Relaxed structures: amorphous SiO2/HfO2 with an oxide layer of 50% Pb and 50% Zr

Each slab has the added oxide between SiO2 below and HfO2 above. Learned potentials melted, quenched and relaxed it. DFT then relaxed only its middle, for up to 12 steps.

A slab (Hf24O108Pb4Si24Zr4), relaxed in r2SCAN:
164
Lattice="10.5 0 0 0 10.5 0 0 0 31" pbc="T T F"
O 4.485 0.013 5.491
O 4.401 7.62 5.554
O 4.502 2.638 6.038
O 2.312 8.982 6.132
Si 3.951 9.093 6.09
O 3.802 5.15 6.233
Si 5.057 1.201 6.488
O 6.688 1.162 6.653
Si 4.222 6.594 6.835
O 2.048 3.235 6.866
Si 3.596 3.694 6.882
O 0.42 6.954 7.268
Si 1.615 8.083 7.341
O 8.996 0.065 7.54
O 10.227 4.294 7.491
O 5.656 6.439 7.577
O 4.698 9.013 7.554
O 2.917 7.122 7.75
O 8.428 6.353 7.767
Si 7.608 0.792 7.969
O 4.47 0.941 8.006
Si 0.862 3.185 7.966
Si 9.959 5.845 8.007
O 0.477 1.61 8.149
O 0.916 9.347 8.142
Si 10.395 0.1 8.403
O 4.059 3.789 8.429
Si 6.963 6.134 8.469
Si 5.059 10.08 8.702
O 8.03 2.126 8.841
O 6.933 4.547 8.76
O 6.671 10.283 8.868
O 1.39 3.783 9.393
O 10.207 6.237 9.536
Si 7.707 3.436 9.738
O 6.852 7.129 9.697
O 10.199 10.455 10.019
O 4.601 9.78 10.2
Pb 3.501 2.91 10.272
O 9.224 3.806 10.291
Si 0.299 3.921 10.805
O 6.705 3.121 11.01
Si 10.028 6.662 11.075
Si 6.988 7.116 11.288
O 0.036 8.151 11.358
Si 0.265 9.788 11.403
O 6.413 0.675 11.611
O 8.504 6.649 11.643
Si 5.546 9.814 11.559
O 1.894 9.857 11.576
O 0.978 2.848 11.734
O 0.367 5.369 11.659
O 6.613 8.624 11.681
O 5.966 6.034 11.899
Si 6.458 2.13 12.333
O 10.008 0.004 12.631
O 4.41 9.654 12.698
Si 2.759 9.576 12.944
O 5.08 2.201 13.163
O 7.72 2.488 13.382
Si 5.583 5.946 13.491
O 2.424 8.064 13.472
O 3.968 5.886 13.576
O 2.484 0.288 13.932
O 7.495 10.129 13.948
Pb 0.812 3.711 14.069
O 6.257 4.593 14.075
O 6.143 7.256 14.193
O 8.944 4.806 14.312
Zr 9.144 0.538 14.359
Si 7.668 3.864 14.407
Si 2.932 6.827 14.43
Pb 9.728 7.21 14.632
Zr 4.042 1.302 14.758
O 1.746 5.82 14.953
O 2.576 2.629 15.239
Zr 6.356 9.009 15.168
O 10.327 9.837 15.38
O 9.813 2.24 15.589
O 4.622 9.978 15.569
O 3.511 7.344 15.835
O 7.528 3.252 15.932
O 8.168 8.114 15.909
O 7.204 0.193 16.48
O 0.628 7.63 16.535
O 4.668 1.953 16.574
Si 0.658 9.268 16.677
Si 8.918 2.928 16.789
O 2.167 9.779 16.787
Hf 2.141 6.216 17.132
Zr 2.728 2.948 17.226
O 5.973 8.44 17.215
O 1.267 4.347 17.577
O 3.728 4.72 17.577
Pb 7.182 5.612 17.596
Hf 4.007 9.079 17.562
O 9.252 4.235 17.714
Hf 7.877 9.069 17.693
Hf 6.271 1.469 17.892
O 8.621 1.779 17.907
O 10.095 9.582 17.957
O 3.37 7.299 18.24
O 6.253 3.422 18.314
O 1.241 1.543 18.498
O 4.765 0.255 18.688
O 8.392 7.485 18.807
O 3.607 2.522 18.961
O 1.086 6.558 19
O 7.36 10.378 19.14
Hf 9.972 0.95 19.209
O 2.502 9.479 19.312
Hf 4.732 4.222 19.356
Hf 0.195 4.461 19.381
O 6.215 5.68 19.63
Hf 2.858 0.845 19.803
O 4.861 8.511 19.804
Hf 10.046 7.804 19.862
Hf 2.801 7.664 20.193
O 9.862 2.672 20.31
O 9.906 9.948 20.543
O 6.314 1.79 20.578
O 3.799 5.764 20.57
O 9.828 5.778 20.582
Hf 5.958 10.305 20.65
O 1.494 3.992 20.872
Hf 5.572 7.016 20.956
O 4.388 3.302 21.174
O 1.133 8.031 21.231
O 1.567 1.116 21.331
O 4.052 0.386 21.455
O 6.731 8.642 21.564
O 9.243 7.822 21.77
O 3.823 7.826 22.054
Hf 0.354 2.638 22.156
Hf 3.073 4.374 22.305
Hf 5.775 2.489 22.467
Hf 10.476 6.201 22.578
O 6.42 6.306 22.638
Hf 10.37 9.535 22.568
O 6.544 0.547 22.717
O 1.999 5.918 22.862
Hf 2.903 0.827 23.097
O 10.092 4.251 23.143
O 10.051 1.083 23.24
Hf 7.765 7.87 23.178
O 2.15 2.755 23.269
O 7.572 2.958 23.435
O 4.784 4.379 23.371
O 1.617 9.882 23.401
O 0.531 7.793 23.648
Hf 2.622 7.951 23.652
O 8.707 9.549 23.796
O 4.619 1.569 23.921
O 8.828 6.292 23.885
Hf 5.659 10.134 24.334
Hf 8.341 1.208 24.355
Hf 5.426 6.092 24.394
O 3.739 9.683 24.353
O 6.224 8.162 24.505
Hf 8.465 4.335 24.57
O 3.672 6.823 24.896
O 6.811 5.093 25.368
O 6.899 0.515 25.525
O 9.063 2.679 25.474

A slab (Hf24O108Pb4Si24Zr4), relaxed in r2SCAN:
164
Lattice="10.5 0 0 0 10.5 0 0 0 29" pbc="T T F"
O 0.985 2.749 5.042
O 1.237 5.369 5.169
O 4.037 5.784 5.24
O 2.121 0.061 5.416
O 10.129 0.573 5.417
O 2.299 7.861 5.394
O 9.185 4.072 5.625
Si 0.334 4.105 5.739
O 6.572 4.59 5.728
Si 2.515 6.272 5.717
O 8.583 8.67 5.721
Si 1.067 1.28 5.751
O 7.373 2.01 5.804
O 6.233 7.219 5.788
Si 5.492 5.781 6.054
Si 7.741 3.559 6.256
Si 1.964 9.177 6.291
Si 9.562 9.841 6.33
O 6.373 9.893 6.261
Si 7.108 8.425 6.42
Si 7.122 0.737 6.819
O 0.416 9.106 6.841
O 8.574 0.166 7.346
O 1.441 1.63 7.32
O 0.587 4.054 7.34
O 2.531 6.176 7.335
O 5.068 5.57 7.614
O 2.905 9.26 7.617
O 7.752 3.458 7.911
O 3.155 3.699 7.885
O 7.347 8.009 7.98
O 6.284 1.317 8.076
Si 1.657 3.068 8.056
Si 3.575 5.255 8.169
Si 6.829 2.585 8.931
Si 2.533 9.443 9.202
O 6.675 5.894 9.444
Si 7.245 7.392 9.45
O 5.651 3.484 9.543
O 0.937 9.179 9.481
O 1.312 3.103 9.656
O 3.946 5.454 9.743
O 2.872 0.445 9.801
O 7.78 2.103 10.143
Si 5.491 5.006 10.123
O 3.382 8.441 10.174
O 6.237 8.361 10.226
O 8.965 10.228 10.168
O 8.65 7.31 10.267
Si 10.439 9.742 10.647
Si 8.078 0.791 11.067
O 0.688 0.541 11.245
Pb 8.764 4.521 11.241
Si 2.286 0.682 11.317
Si 1.379 3.392 11.275
O 6.631 0.127 11.405
O 1.891 4.888 11.609
O 5.837 5.04 11.674
Si 6.392 9.062 11.665
Si 3.505 8.52 11.813
O 10.25 8.622 11.807
O 2.477 2.227 11.867
Si 8.971 7.635 11.868
O 10.483 3.258 12.044
O 2.807 9.949 12.24
O 8.854 1.163 12.371
O 3.002 7.134 12.433
O 5.012 8.708 12.412
O 7.643 8.4 12.459
O 9.21 6.284 12.673
Si 2.543 5.639 12.931
O 7.919 3.745 13.228
O 3.724 4.596 13.35
Zr 5.826 3.999 13.419
O 4.94 2.295 13.66
Zr 9.372 2.355 13.915
O 1.631 5.821 14.23
Zr 3.064 2.617 14.297
O 0.876 2.218 14.53
O 8.249 1.104 14.908
O 5.96 5.022 15.104
Pb 8.595 5.783 15.06
Pb 5.378 7.72 15.119
O 2.947 0.816 15.211
O 5.522 10.056 15.153
O 3.167 8.186 15.565
O 10.198 7.267 15.717
O 9.12 3.526 15.819
O 3.57 3.458 15.976
Hf 1.649 6.877 15.99
O 10.388 10.108 16.079
Zr 6.944 0.487 16.186
Hf 1.15 1.046 16.276
O 6.667 2.747 16.471
Hf 3.89 9.959 16.48
Hf 5.192 4.13 16.797
O 7.727 9.214 16.838
Si 8.182 3.068 17.092
Hf 9.726 8.637 17.214
O 1.91 5.529 17.321
O 5.088 8.519 17.359
O 5.133 0.763 17.604
O 0.993 2.409 17.648
O 2.323 10.463 17.56
O 8.433 1.563 17.714
O 5.103 5.873 17.759
O 1.058 7.835 17.883
O 8.425 7.033 18.003
O 8.007 4.256 18.169
Hf 6.685 8.083 18.426
O 5.021 3.497 18.8
O 9.861 9.756 18.932
Hf 1.415 6.135 19.197
O 10.488 4.584 19.348
Hf 4.938 1.601 19.37
Hf 1.258 2.97 19.453
Hf 8.671 5.673 19.504
O 7.054 9.641 19.461
Hf 8.498 0.6 19.559
O 2.703 4.475 19.596
Hf 4.52 5.407 19.605
Pb 1.598 9.603 19.571
O 6.627 6.603 19.938
O 3.02 1.777 20.001
O 3.193 6.953 19.961
O 6.777 1.773 20.071
O 10.165 1.798 20.086
O 10.159 6.965 20.057
O 1.395 0.435 21.677
O 4.904 0.438 21.674
O 8.405 0.438 21.67
O 1.393 5.687 21.678
O 4.902 5.691 21.674
O 8.4 5.691 21.681
O 1.398 2.959 21.876
O 4.901 2.963 21.866
O 8.399 2.965 21.868
O 1.408 8.212 21.873
O 4.907 8.215 21.865
O 8.41 8.213 21.873
Hf 3.15 1.847 22.162
Hf 6.652 1.847 22.155
Hf 10.147 1.845 22.159
Hf 3.157 7.098 22.16
Hf 6.656 7.098 22.161
Hf 10.157 7.095 22.167
Hf 1.399 4.43 23.262
Hf 4.902 4.432 23.256
Hf 8.399 4.431 23.261
Hf 1.408 9.68 23.262
Hf 4.91 9.68 23.257
Hf 8.41 9.683 23.257
O 3.153 0.471 23.63
O 6.661 0.471 23.625
O 10.151 0.469 23.631
O 3.149 5.722 23.628
O 6.648 5.723 23.634
O 10.151 5.72 23.638
O 3.153 3.282 23.687
O 6.649 3.281 23.684
O 10.145 3.278 23.688
O 3.163 8.53 23.688
O 6.656 8.531 23.686
O 10.161 8.528 23.694

A slab (Hf24O108Pb4Si24Zr4), relaxed in r2SCAN:
164
Lattice="10.5 0 0 0 10.5 0 0 0 29" pbc="T T F"
O 3.092 10.142 5.04
O 5.09 1.649 5.058
O 2.459 2.173 5.073
O 7.808 2.2 5.323
O 2.63 7.328 5.347
Si 3.602 1.123 5.543
O 10.441 2.784 5.638
O 6.095 4.151 5.584
O 2.141 4.635 5.731
O 9.418 0.23 5.801
Si 6.279 2.517 5.775
O 0.182 6.115 5.793
Si 3.26 8.761 5.891
Si 1.507 3.139 5.97
Si 9.194 1.832 6.099
Si 1.749 6.162 6.123
O 4.846 8.746 6.114
O 8.343 5.433 6.23
O 9.32 8.074 6.358
O 6.265 6.781 6.53
Si 6.777 5.261 6.575
Si 9.443 6.507 6.729
O 7.219 9.412 6.653
Si 8.832 9.543 6.754
Si 6.088 8.315 7.02
O 3.617 1.126 7.174
O 6.202 2.205 7.373
O 2.619 8.9 7.368
O 1.699 2.822 7.565
O 8.988 1.961 7.724
O 1.749 6.509 7.731
O 6.53 4.688 8.075
Si 3.077 2.262 8.201
O 4.138 3.494 8.301
O 9.324 9.931 8.252
O 9.465 6.393 8.361
Si 2.61 7.685 8.443
Si 5.746 3.326 8.452
O 5.972 8.357 8.653
O 3.969 6.852 8.757
Si 9.371 0.903 8.943
O 2.793 1.792 9.655
Si 4.966 7.692 9.724
O 8.009 0.978 9.788
O 1.815 7.995 9.816
O 0.243 1.056 9.862
O 6.185 3.059 9.952
Si 9.108 6.112 9.98
O 4.229 9.018 10.285
O 8.307 4.72 10.437
Si 1.64 1.445 10.718
O 0.107 6.047 10.673
O 8.394 7.399 10.765
O 5.372 6.689 10.916
O 5.642 0.561 11.138
Si 7.139 3.703 11.082
Si 1.014 7.406 11.09
Si 7.268 0.805 11.194
O 2.653 0.291 11.43
Si 4.23 10.2 11.387
O 0.021 8.658 11.468
O 3.479 4.681 11.595
O 1.313 2.656 11.723
O 8.011 9.936 11.798
O 7.587 2.308 11.877
Si 8.934 8.555 11.855
Si 4.808 5.485 11.958
O 6.182 4.561 12.069
O 1.851 6.737 12.288
Zr 1.527 4.592 12.47
O 4.4 9.567 12.845
O 4.627 6.275 13.371
O 8.924 8.117 13.415
Pb 6.015 8.122 13.523
O 10.334 4.721 13.749
Pb 2.497 10.237 14.104
O 2.337 4.798 14.238
Pb 8.143 4.881 14.465
O 1.528 8.2 14.474
Zr 2.889 6.698 14.701
O 10.458 10.383 14.995
O 4.412 8.287 15.123
Zr 10.094 8.418 15.091
O 1.278 2.817 15.799
Zr 0.459 4.653 15.81
O 9.365 6.415 15.808
O 8.954 3.512 16.009
O 6.664 7.214 16.139
O 1.649 6.298 16.287
O 2.476 10.386 16.35
Hf 0.803 1.055 16.404
Si 5.134 7.58 16.417
O 4.189 6.218 16.466
O 9.278 8.854 16.915
Pb 3.742 3.02 17.217
Hf 8.388 6.851 17.586
O 4.634 8.433 17.728
O 9.838 1.262 17.775
O 10.227 4.66 17.82
O 4.637 1.024 17.909
Hf 8.62 3.213 18.034
O 7.439 4.965 18.049
O 7.348 1.437 18.079
O 1.921 1.361 18.188
Hf 2.955 6.547 18.158
O 1.991 8.357 18.203
O 2.354 4.677 18.259
O 7.267 8.44 18.298
Hf 3.215 10.152 18.337
Hf 8.394 10.172 18.359
O 9.757 7.075 19.025
O 4.864 3.3 19.161
O 4.665 6.418 19.312
Hf 5.839 1.391 19.515
Hf 0.816 4.604 19.575
Hf 5.798 8.272 19.646
O 9.907 10.014 19.639
Hf 0.576 1.363 19.675
O 9.865 3.035 19.663
Hf 6.091 4.849 19.657
Hf 0.614 8.331 19.678
O 4.648 9.966 19.842
O 1.774 6.525 20.038
O 7.2 3.116 20.083
O 1.918 10.131 20.084
O 7.181 10.196 20.063
O 1.837 3.001 20.186
O 7.078 6.621 20.177
O 0.724 1.335 21.746
O 0.719 4.831 21.747
O 0.721 8.333 21.748
O 5.973 1.33 21.758
O 5.969 4.825 21.76
O 5.97 8.321 21.76
O 3.253 1.33 21.942
O 3.249 4.834 21.944
O 3.25 8.333 21.944
O 8.501 1.328 21.952
O 8.496 4.825 21.96
O 8.499 8.327 21.955
Hf 2.135 3.081 22.226
Hf 7.385 3.075 22.247
Hf 2.134 6.582 22.228
Hf 7.384 6.576 22.246
Hf 2.136 10.082 22.228
Hf 7.388 10.077 22.242
Hf 4.719 1.328 23.339
Hf 9.977 1.329 23.337
Hf 4.718 4.83 23.341
Hf 9.976 4.826 23.339
Hf 4.718 8.329 23.341
Hf 9.975 8.328 23.338
O 0.772 3.081 23.704
O 6.014 3.076 23.719
O 0.77 6.58 23.705
O 6.015 6.574 23.719
O 0.77 10.084 23.703
O 6.014 10.078 23.709
O 3.572 3.081 23.755
O 8.829 3.075 23.772
O 3.572 6.583 23.76
O 8.83 6.58 23.768
O 3.571 10.08 23.763
O 8.828 10.08 23.768

A slab (Hf24O108Pb4Si24Zr4), relaxed in r2SCAN:
164
Lattice="10.5 0 0 0 10.5 0 0 0 29" pbc="T T F"
O 4.387 8.602 5.017
O 2.157 7.042 5.157
O 7.006 9.18 5.182
O 1.742 9.541 5.235
O 4.971 0.527 5.427
O 9.665 8.575 5.445
Si 2.89 8.423 5.593
Si 5.517 9.542 5.734
O 10.315 5.756 5.837
O 5.868 2.868 5.872
O 2.182 4.626 5.897
O 7.888 6.806 5.941
O 10.125 0.453 5.965
O 8.047 4.34 6.041
Si 8.16 8.385 6.016
Si 1.388 6 6.134
Si 0.329 9.527 6.055
O 3.144 2.26 6.18
Si 4.702 1.822 6.338
O 0.4 2.81 6.355
Si 8.85 5.644 6.506
Si 1.938 3.24 6.66
Si 7.188 3.207 6.763
Si 9.874 1.693 6.937
O 8.286 2.009 6.919
O 3.113 8.473 7.21
O 5.635 9.435 7.347
O 8.072 8.752 7.61
O 0.643 9.047 7.593
O 1.496 6.551 7.666
O 4.987 1.571 7.931
O 8.966 5.626 8.129
Si 1.843 8.073 8.134
O 1.97 3.516 8.245
O 6.578 3.609 8.233
O 10.328 1.296 8.421
Si 6.776 9.222 8.474
Si 5.512 2.651 9.036
O 7.364 10.462 9.358
O 6.034 8.251 9.543
Si 2.567 2.92 9.633
O 4.147 3.276 9.613
O 2.246 8.352 9.607
Si 9.294 5.972 9.708
O 2.039 1.365 9.787
Si 0.436 1.004 9.873
O 9.656 7.546 10.1
O 0.112 5.182 10.214
O 6.21 2.018 10.347
O 0.116 10.009 10.395
O 8.017 5.455 10.584
Si 6.897 0.623 10.77
O 10.205 2.045 10.871
O 2.557 6.087 10.924
O 2.017 3.61 10.973
Si 2.613 7.681 11.009
Si 5.616 8.471 11.109
Si 10.303 8.614 11.164
Si 1.342 5.036 11.265
O 4.026 8.278 11.429
O 5.89 10.064 11.476
O 1.279 8.146 11.842
O 8.053 0.952 11.856
O 6.502 7.513 11.992
Si 9.221 2.059 12.144
Si 7.754 4.943 12.102
O 8.532 3.516 12.292
O 6.187 4.725 12.525
O 9.497 8.799 12.544
O 0.934 5.188 12.804
O 8.507 5.938 13.178
O 10.101 1.695 13.466
O 4.182 6.345 13.697
Pb 7.613 8.159 13.714
Si 5.213 5.089 13.791
O 4.065 3.96 14.189
Pb 0.827 9.078 14.192
Zr 9.996 5.457 14.508
Zr 2.542 5.558 14.643
O 0.941 6.879 14.757
Pb 4.25 1.783 14.92
O 1.044 4.148 15.116
O 6.225 5.314 15.065
O 8.983 3.696 15.214
Hf 0.11 2.35 15.258
O 9.524 8.961 15.379
O 1.812 1.539 15.987
O 6.029 2.717 16.116
O 8.937 6.051 16.168
Hf 7.383 4.239 16.284
O 6.802 10.404 16.332
O 9.304 1.323 16.408
O 3.069 6.155 16.43
Hf 8.66 9.874 16.788
Pb 5.283 7.033 17.03
O 4.166 0.833 17.197
Zr 6.096 1.228 17.607
Hf 2.448 1.696 17.935
O 3.602 3.268 17.934
O 0.627 5.468 17.928
O 3.622 8.364 17.948
O 7.745 2.932 17.989
O 7.236 5.425 18.023
Hf 9.392 6.631 18.021
O 8.018 8.29 17.96
O 0.583 2.798 18.077
O 0.548 7.918 18.151
Hf 2.345 6.702 18.298
O 10.291 10.476 18.321
Hf 9.412 1.771 18.42
O 7.87 0.432 18.695
O 4.344 5.892 18.731
O 5.585 0.049 19.34
O 2.317 0.109 19.308
Hf 3.9 4.2 19.635
Zr 7.57 4.216 19.618
Hf 0.603 4.267 19.601
Hf 0.634 9.256 19.633
Hf 3.971 9.393 19.579
O 9.28 5.443 19.682
Hf 7.327 9.232 19.685
O 2.195 5.432 19.904
O 5.762 3.308 20.049
O 2.217 2.888 20.119
O 9.263 2.899 20.128
O 2.285 8.104 20.145
O 5.724 8.13 20.128
O 9.255 8.438 20.18
O 0.494 4.144 21.784
O 3.995 4.144 21.786
O 7.496 4.141 21.785
O 0.502 9.395 21.78
O 4.001 9.39 21.781
O 7.496 9.393 21.783
O 0.495 1.618 21.978
O 3.998 1.616 21.972
O 7.493 1.615 21.976
O 0.492 6.867 21.979
O 3.995 6.865 21.982
O 7.5 6.863 21.973
Hf 2.246 2.733 22.264
Hf 5.744 2.735 22.267
Hf 9.244 2.733 22.267
Hf 2.245 7.981 22.264
Hf 5.748 7.981 22.265
Hf 9.245 7.983 22.264
Hf 0.497 0.146 23.365
Hf 3.998 0.145 23.363
Hf 7.494 0.148 23.367
Hf 0.491 5.396 23.37
Hf 3.992 5.395 23.372
Hf 7.496 5.397 23.368
O 2.243 4.1 23.74
O 5.742 4.103 23.741
O 9.243 4.103 23.74
O 2.25 9.35 23.735
O 5.749 9.353 23.738
O 9.249 9.356 23.732
O 2.249 1.292 23.788
O 5.743 1.296 23.794
O 9.243 1.296 23.794
O 2.239 6.542 23.794
O 5.748 6.544 23.792
O 9.241 6.548 23.799

A slab (Hf24O108Pb4Si24Zr4), relaxed in r2SCAN:
164
Lattice="10.5 0 0 0 10.5 0 0 0 29" pbc="T T F"
O 1.002 2.716 5.125
O 2.278 7.878 5.147
O 2.104 0.169 5.188
O 9.487 4.816 5.243
O 1.642 5.239 5.254
O 3.65 2.209 5.391
O 10.461 9.365 5.45
Si 2.14 1.703 5.74
Si 0.465 4.179 5.668
Si 1.547 9.244 5.729
O 4.192 6.049 5.832
O 9.032 7.354 5.833
O 7.857 9.764 5.796
O 6.905 5.936 5.891
Si 2.596 6.413 5.852
O 5.622 3.816 5.989
Si 8.516 5.862 6.104
O 6.033 1.217 6.162
Si 4.952 2.414 6.338
Si 9.152 8.893 6.261
Si 5.515 5.344 6.505
Si 6.982 0.121 6.864
O 0.287 3.91 7.258
O 1.738 9.137 7.332
O 2.01 1.713 7.376
O 2.138 6.531 7.407
O 8.753 5.523 7.668
O 6.092 9.52 7.694
O 8.085 0.843 7.848
O 4.447 2.524 7.889
O 9.304 9.105 7.897
O 5.449 5.414 8.141
Si 2.284 7.912 8.229
O 3.814 0.083 8.256
Si 3.244 1.565 8.418
Si 9.769 4.477 8.358
O 3.886 8.082 8.478
Si 4.805 9.402 8.665
O 6.671 3.369 8.861
Si 8.88 10.295 8.945
O 9.118 3.15 9.039
Si 5.816 4.59 9.453
O 0.078 5.324 9.474
Si 7.741 2.57 9.714
O 1.596 7.88 9.684
O 9.726 0.772 9.918
O 2.789 1.873 9.912
O 7.91 9.447 9.974
O 5.297 9.577 10.205
O 6.933 1.251 10.263
O 4.704 3.972 10.42
O 6.724 5.444 10.518
O 3.084 5.841 10.638
Si 6.705 10.208 10.729
Si 2.183 7.148 11.022
Si 10.477 5.328 11.084
O 7.993 3.228 11.247
Si 2.771 1.951 11.522
O 0.255 3.834 11.597
Si 3.838 4.727 11.588
O 8.994 5.742 11.555
Si 7.7 4.811 11.657
Zr 9.98 1.855 11.764
O 0.877 6.498 11.779
O 2.977 8.223 11.941
O 1.344 1.378 12.059
O 2.898 3.476 12.058
O 3.948 1.037 12.162
O 6.592 9.974 12.34
O 9.04 0.346 12.697
O 4.482 5.396 12.865
Zr 3.664 9.717 12.995
O 7.222 4.883 13.192
Si 7.872 9.946 13.428
Pb 5.956 6.965 13.555
O 9.496 2.773 13.664
O 8.282 8.409 13.736
Pb 0.985 4.091 14.054
O 2.151 10.101 14.092
O 9.922 5.598 14.733
O 4.666 9.07 14.706
O 7.456 0.281 14.793
Zr 8.21 4.793 15.038
Pb 10.123 8.087 14.966
Hf 9.066 1.567 15.285
O 10.306 0.001 15.444
Pb 5.195 1.684 15.429
O 7.075 6.3 15.634
Zr 1.679 0.755 15.667
O 2.812 2.461 15.723
O 7.525 2.965 15.712
O 0.293 2.628 15.938
Si 4.127 8.971 16.263
O 3.1 7.773 16.548
O 3.475 10.456 16.539
O 5.453 8.712 17.247
O 8.66 1.237 17.395
O 6.106 1.275 17.424
Hf 1.861 3.333 17.352
O 8.464 4.756 17.399
O 3.145 4.897 17.363
O 0.474 7.986 17.434
O 5.91 4.65 17.486
O 0.645 4.986 17.503
O 8.173 8.272 17.478
O 1.3 1.217 17.711
Hf 7.288 6.399 17.707
Hf 2.012 6.596 17.825
Hf 7.225 2.983 17.917
Hf 7.276 10.083 17.881
O 3.461 2.758 18.665
Hf 4.55 4.603 18.92
Hf 10.015 1.259 19
Hf 9.847 8.204 19.009
Hf 2.732 0.897 19.134
Hf 9.897 4.772 19.081
O 3.582 6.595 19.128
O 8.856 2.989 19.204
O 8.805 6.482 19.159
Hf 4.783 8.24 19.224
O 3.633 9.759 19.17
O 8.944 10.046 19.174
O 0.855 3.034 19.409
O 6.095 6.548 19.365
O 6.026 3.207 19.515
O 0.802 6.538 19.542
O 6.285 9.709 19.505
O 0.962 10.247 19.578
O 2.475 1.275 21.138
O 7.722 1.271 21.126
O 2.478 4.772 21.144
O 7.725 4.778 21.128
O 2.475 8.268 21.137
O 7.723 8.269 21.132
O 5.195 1.263 21.326
O 10.45 1.273 21.327
O 5.2 4.766 21.335
O 10.451 4.77 21.332
O 5.199 8.264 21.332
O 10.45 8.271 21.326
Hf 1.068 3.021 21.626
Hf 6.311 3.015 21.61
Hf 1.069 6.521 21.623
Hf 6.317 6.516 21.62
Hf 1.066 10.02 21.617
Hf 6.312 10.016 21.615
Hf 3.731 1.262 22.723
Hf 8.978 1.27 22.711
Hf 3.734 4.763 22.728
Hf 8.978 4.77 22.715
Hf 3.731 8.262 22.723
Hf 8.981 8.27 22.714
O 2.439 3.015 23.101
O 4.882 3.01 23.145
O 7.686 3.022 23.077
O 10.126 3.019 23.147
O 2.439 6.522 23.1
O 7.688 6.521 23.093
O 10.128 6.522 23.141
O 2.439 10.02 23.089
O 4.882 10.012 23.148
O 7.687 10.026 23.084
O 10.128 10.02 23.14
O 4.882 6.512 23.15

A slab (Hf24O108Pb4Si24Zr4), relaxed in r2SCAN:
164
Lattice="10.5 0 0 0 10.5 0 0 0 30" pbc="T T F"
O 3.56 4.599 5.495
O 1.228 3.155 5.698
O 6.222 5.467 5.749
O 5.62 2.829 5.822
O 1.014 5.761 5.848
O 0.452 0.403 6.093
Si 5.069 4.354 6.142
Si 2.032 4.522 6.147
O 6.392 0.08 6.206
O 8.871 6.285 6.163
O 6.923 8.059 6.271
O 0.21 8.219 6.353
Si 7.275 6.494 6.504
Si 10.4 6.647 6.649
Si 0.953 1.858 6.659
Si 6.131 1.59 6.773
Si 10.399 9.663 7.025
Si 7.186 9.444 7.085
O 8.786 9.761 7.196
O 2.431 1.623 7.269
O 7.603 1.926 7.333
O 10.278 2.245 7.713
O 4.848 4.446 7.748
O 2.263 4.556 7.759
O 5.017 1.381 7.927
O 8.531 4.134 8.088
O 7.056 6.276 8.096
Si 8.781 2.547 8.22
O 0.083 6.417 8.259
Si 3.51 1.493 8.461
O 0.661 9.747 8.471
O 6.623 9.384 8.62
Si 3.548 4.322 8.718
Si 7.683 5.137 9.027
O 3.064 0.186 9.27
O 3.448 2.837 9.365
Si 9.821 6.861 9.656
O 8.742 2.318 9.788
O 8.869 8.239 9.771
Si 1.609 10.118 9.755
O 6.562 4.39 9.907
O 3.652 5.396 9.868
O 8.738 5.754 10.077
Si 7.481 9.14 10.066
O 7.933 0.089 10.57
O 0.579 6.657 10.638
O 0.885 0.744 10.678
O 1.976 8.82 10.651
Si 8.141 1.587 11.076
O 6.6 8.673 11.395
O 6.753 2.333 11.536
Si 6.495 3.979 11.48
Si 3.575 5.176 11.471
Si 1.721 7.439 11.455
O 3.12 6.7 11.857
O 2.489 4.14 12.01
O 4.994 4.478 11.956
Si 0.342 1.039 12.208
O 9.317 1.607 12.185
O 7.603 4.619 12.388
Pb 3.531 2.257 12.922
O 0.968 7.598 12.872
O 0.395 10.104 12.93
O 1.273 2.058 13.028
Si 6.501 8.888 13.081
O 5.878 7.468 13.638
O 8.028 9.05 13.625
Pb 7.929 6.27 13.673
Si 1.217 8.961 13.706
O 2.803 9.162 13.824
Pb 0.941 4.228 13.856
O 5.517 9.891 13.947
O 3.134 3.803 14.661
Hf 4.245 8.324 14.919
O 5.769 4.393 14.986
O 0.405 8.744 15.067
O 9.442 0.916 15.158
O 3.92 6.354 15.171
O 8.46 4.107 15.389
Si 4.217 4.8 15.444
Hf 8.99 9.569 15.357
O 3.853 1.278 15.922
O 0.908 2.824 15.98
Si 6.919 3.912 16.043
O 0.185 6.191 16.049
Zr 5.716 0.703 16.319
O 6.959 2.319 16.338
O 7.866 7.393 16.28
O 2.744 8.598 16.446
Zr 9.511 2.346 16.519
O 7.425 10.082 16.52
O 5.084 9.152 16.673
Hf 8.92 5.685 16.837
Hf 2.683 2.697 16.867
O 4.027 4.234 16.941
Hf 0.961 7.835 16.946
O 9.829 9.059 17.207
O 7.05 4.836 17.333
Zr 6.877 8.383 17.683
O 9.784 4.041 17.819
Hf 3.353 9.86 18.022
O 2.347 1.146 18.221
O 9.459 1.29 18.186
O 5.176 0.71 18.279
O 9.51 6.468 18.534
O 1.728 6.602 18.506
O 5.731 7.012 18.47
O 1.406 9.225 18.546
O 2.135 3.585 18.682
Hf 0.631 4.901 19.06
Hf 10.005 9.984 19.052
O 8.157 8.858 19.262
O 3.638 8.836 19.637
O 5.507 3.666 19.684
Hf 5.425 5.666 19.865
Hf 5.422 1.764 20.105
Hf 1.779 2.052 20.119
Pb 8.617 2.881 20.156
Zr 2.053 7.74 20.176
Hf 8.975 7.263 20.288
O 0.339 3.456 20.433
O 0.025 8.574 20.449
O 0.32 0.754 20.507
O 7.132 0.989 20.638
O 7.268 6.049 20.647
O 3.625 6.13 20.615
O 3.596 1.167 20.657
O 0.201 6.074 20.703
O 1.923 2.097 22.312
O 5.426 2.101 22.309
O 8.917 2.103 22.314
O 1.939 7.346 22.305
O 5.433 7.35 22.305
O 8.925 7.351 22.312
O 1.931 4.819 22.505
O 5.431 4.822 22.508
O 8.931 4.825 22.515
O 1.928 10.071 22.501
O 5.432 10.074 22.5
O 8.93 10.073 22.504
Hf 0.179 0.687 22.795
Hf 3.68 0.688 22.79
Hf 7.179 0.693 22.793
Hf 0.184 5.934 22.795
Hf 3.683 5.937 22.792
Hf 7.18 5.94 22.797
Hf 1.929 3.351 23.898
Hf 5.428 3.351 23.898
Hf 8.927 3.352 23.902
Hf 1.934 8.599 23.89
Hf 5.432 8.602 23.89
Hf 8.931 8.604 23.895
O 0.173 2.055 24.268
O 3.678 2.057 24.265
O 7.172 2.059 24.27
O 0.183 4.497 24.327
O 3.677 4.5 24.323
O 7.178 4.502 24.327
O 0.188 7.305 24.262
O 3.687 7.308 24.263
O 7.177 7.31 24.27
O 0.181 9.746 24.321
O 3.681 9.75 24.315
O 7.183 9.753 24.318
